Relaxed crystal structures

YGa3O6 (P63/mmc), relaxed in r2SCAN:
{"group": "P6_3/mmc", "cell": {"a": 7.351, "c": 4.296}, "sites": [["Y", "2c", "1/3", "2/3", 0.25], ["Ga", "6h", 0.8344, 0.6688, 0.25], ["O", "6h", 0.1391, 0.2782, 0.25], ["O", "6h", 0.5514, 0.1028, 0.25]]}

YGa3O6 (I41/acd), relaxed in r2SCAN:
{"group": "I4_1/acd", "origin": 2, "cell": {"a": 12.355, "c": 11.86}, "sites": [["Y", "16e", 0.1197, 0, 0.25], ["Ga", "8b", 0, 0.25, 0.125], ["Ga", "16c", 0, 0, 0], ["Ga", "8a", 0, 0.25, 0.375], ["Ga", "16e", 0.3694, 0, 0.25], ["O", "32g", -0.0323, 0.0484, 0.148], ["O", "32g", 0.1487, -0.0256, 0.0567], ["O", "32g", 0.0525, 0.16, -0.0117]]}

YGa3O6 (Pna21), relaxed in r2SCAN:
{"group": "Pna2_1", "cell": {"a": 5.135, "b": 9.895, "c": 9.758}, "sites": [["Y", "4a", 0.1879, 0.1364, 0.565], ["Ga", "4a", 0.6488, 0.067, 0.7921], ["Ga", "4a", 0.7523, 0.1858, 0.2725], ["Ga", "4a", 0.1131, 0.1635, -0.0202], ["O", "4a", 0.964, 0.2824, 0.4014], ["O", "4a", 0.5838, 0.5233, 0.4123], ["O", "4a", 0.6318, 0.0169, 0.213], ["O", "4a", 0.0828, 0.1743, 0.1663], ["O", "4a", 0.7934, 0.1628, 0.6525], ["O", "4a", 0.4501, 0.1787, 0.9161]]}

YGa3O6 (Pna21), relaxed in r2SCAN:
{"group": "Pna2_1", "cell": {"a": 5.245, "b": 8.636, "c": 9.905}, "sites": [["Ga", "4a", 0.2386, 0.1386, 0.578], ["Y", "4a", 0.6749, 0.0793, 0.8017], ["Ga", "4a", 0.8068, 0.1646, 0.3177], ["Ga", "4a", 0.1189, 0.1498, 0.0339], ["O", "4a", 0.9699, 0.3393, 0.4205], ["O", "4a", 0.5075, 0.4761, 0.45], ["O", "4a", 0.6553, 1.0227, 0.1923], ["O", "4a", 0.1334, 0.1546, 0.2167], ["O", "4a", 0.956, 0.2153, 0.6747], ["O", "4a", 0.4121, 0.2054, 0.9492]]}

YGa3O6 (C2/c), relaxed in r2SCAN:
{"group": "C2/c", "cell": {"a": 10.183, "b": 8.634, "c": 5.382, "beta": 103.09}, "sites": [["Y", "4e", 0, 0.3203, 0.25], ["Ga", "4e", 0, 0.9111, 0.25], ["Ga", "8f", 0.2835, 0.1041, 0.2186], ["O", "8f", 0.0995, 0.0935, 0.1189], ["O", "8f", 0.3763, 0.2725, 0.3679], ["O", "8f", 0.3633, 0.0424, 0.9608]]}

YGa3O6 (Pbca), relaxed in r2SCAN:
{"group": "Pbca", "cell": {"a": 19.678, "b": 8.834, "c": 5.503}, "sites": [["Ga", "8c", 0.3767, 0.6608, 0.8628], ["Y", "8c", 0.3851, 0.4481, 0.3659], ["Ga", "8c", 0.2654, 0.3508, 0.0353], ["Ga", "8c", 0.4787, 0.3487, 0.8166], ["O", "8c", 0.1711, 0.3433, 0.038], ["O", "8c", 0.3216, 0.516, 0.025], ["O", "8c", 0.2967, 0.2008, 0.841], ["O", "8c", 0.5714, 0.336, 0.8163], ["O", "8c", 0.4445, 0.5284, 0.7104], ["O", "8c", 0.4361, 0.2238, 0.5891]]}

YGa3O6 (P21/c), relaxed in r2SCAN:
{"group": "P2_1/c", "cell": {"a": 10.367, "b": 8.828, "c": 5.487, "beta": 108.14}, "sites": [["Ga", "4e", 0.2558, 0.6605, 0.2178], ["Y", "4e", 0.2692, 0.0513, 0.2294], ["Ga", "4e", 0.0296, 0.3504, 0.259], ["Ga", "4e", 0.5429, 0.8489, 0.2098], ["O", "4e", 0.8414, 0.3429, 0.1578], ["O", "4e", 0.1443, 0.513, 0.3036], ["O", "4e", 0.09, 0.3045, 0.6054], ["O", "4e", 0.3575, 0.8366, 0.0993], ["O", "4e", 0.6084, 0.0295, 0.3558], ["O", "4e", 0.6288, 0.7244, 0.4881]]}

YGa3O6 (P42/nmc), relaxed in r2SCAN:
{"group": "P4_2/nmc", "origin": 2, "cell": {"a": 7.384, "c": 7.534}, "sites": [["Y", "4d", 0.25, 0.25, 0.2188], ["Ga", "2a", 0.75, 0.25, 0.75], ["Ga", "2b", 0.75, 0.25, 0.25], ["Ga", "8e", 0, 0, 0], ["O", "8g", 0.25, 0.0699, -0.0366], ["O", "8g", 0.25, 0.5523, 0.593], ["O", "8f", 0.4331, 0.5669, 0.25]]}

YGa3O6 (P2/c), relaxed in r2SCAN:
{"group": "P2/c", "cell": {"a": 9.961, "b": 8.639, "c": 5.238, "beta": 96.22}, "sites": [["Y", "2e", 0, 0.3277, 0.25], ["Ga", "2e", 0, 0.9185, 0.25], ["Y", "2f", 0.5, 0.8318, 0.25], ["Ga", "2f", 0.5, 0.4063, 0.25], ["Ga", "4g", 0.2691, 0.8917, 0.7636], ["Ga", "4g", 0.2213, 0.6056, 0.3575], ["O", "4g", 0.1044, 0.0926, 0.4325], ["O", "4g", 0.1292, 0.2231, 0.9584], ["O", "4g", 0.369, 0.7254, 0.894], ["O", "4g", 0.4026, 0.5959, 0.4042], ["O", "4g", 0.3615, 0.9618, 0.4966], ["O", "4g", 0.133, 0.5358, 0.0575]]}

YGa3O6 (P21/c), relaxed in r2SCAN:
{"group": "P2_1/n", "cell": {"a": 9.586, "b": 10.587, "c": 8.784, "beta": 108.15}, "sites": [["Y", "4e", 0.7565, 0.6557, 0.313], ["Y", "4e", 0.7585, 0.6559, 0.6912], ["Ga", "4e", 0.4216, 0.1047, 0.2266], ["Ga", "4e", 0.4068, 0.0977, 0.5507], ["Ga", "4e", 0.4163, 0.1057, 0.89], ["Ga", "4e", 0.4351, 0.6065, 0.2297], ["Ga", "4e", 0.4261, 0.621, 0.5586], ["Ga", "4e", 0.4554, 0.6155, 0.9017], ["O", "4e", 0.2026, 0.1555, 0.1559], ["O", "4e", 0.202, 0.1704, 0.4832], ["O", "4e", 0.2036, 0.159, 0.8124], ["O", "4e", 0.1142, 0.479, 0.1253], ["O", "4e", 0.1214, 0.4712, 0.4577], ["O", "4e", 0.1186, 0.4814, 0.7856], ["O", "4e", 0.5292, 0.782, 0.2611], ["O", "4e", 0.5425, 0.7798, 0.596], ["O", "4e", 0.5151, 0.7915, 0.9194], ["O", "4e", 0.4194, 0.4259, 0.2287], ["O", "4e", 0.4089, 0.4293, 0.5529], ["O", "4e", 0.4224, 0.4307, 0.8861]]}

YGa3O6 (P21/c), relaxed in r2SCAN+rVV10:
{"group": "P2_1/n", "cell": {"a": 9.555, "b": 10.561, "c": 8.766, "beta": 108.14}, "sites": [["Y", "4e", 0.7565, 0.6557, 0.3132], ["Y", "4e", 0.7587, 0.656, 0.6911], ["Ga", "4e", 0.4215, 0.1048, 0.2266], ["Ga", "4e", 0.407, 0.0977, 0.5508], ["Ga", "4e", 0.4161, 0.1057, 0.8901], ["Ga", "4e", 0.4349, 0.6064, 0.2294], ["Ga", "4e", 0.4259, 0.6211, 0.5584], ["Ga", "4e", 0.4551, 0.6154, 0.9018], ["O", "4e", 0.2031, 0.1555, 0.1561], ["O", "4e", 0.2021, 0.1705, 0.4835], ["O", "4e", 0.2039, 0.159, 0.8127], ["O", "4e", 0.1146, 0.4789, 0.1251], ["O", "4e", 0.1216, 0.4712, 0.4577], ["O", "4e", 0.1188, 0.4813, 0.7859], ["O", "4e", 0.5287, 0.7818, 0.2609], ["O", "4e", 0.542, 0.7798, 0.5956], ["O", "4e", 0.5151, 0.7913, 0.9193], ["O", "4e", 0.4192, 0.4258, 0.2284], ["O", "4e", 0.4089, 0.4293, 0.5528], ["O", "4e", 0.4219, 0.4307, 0.8862]]}
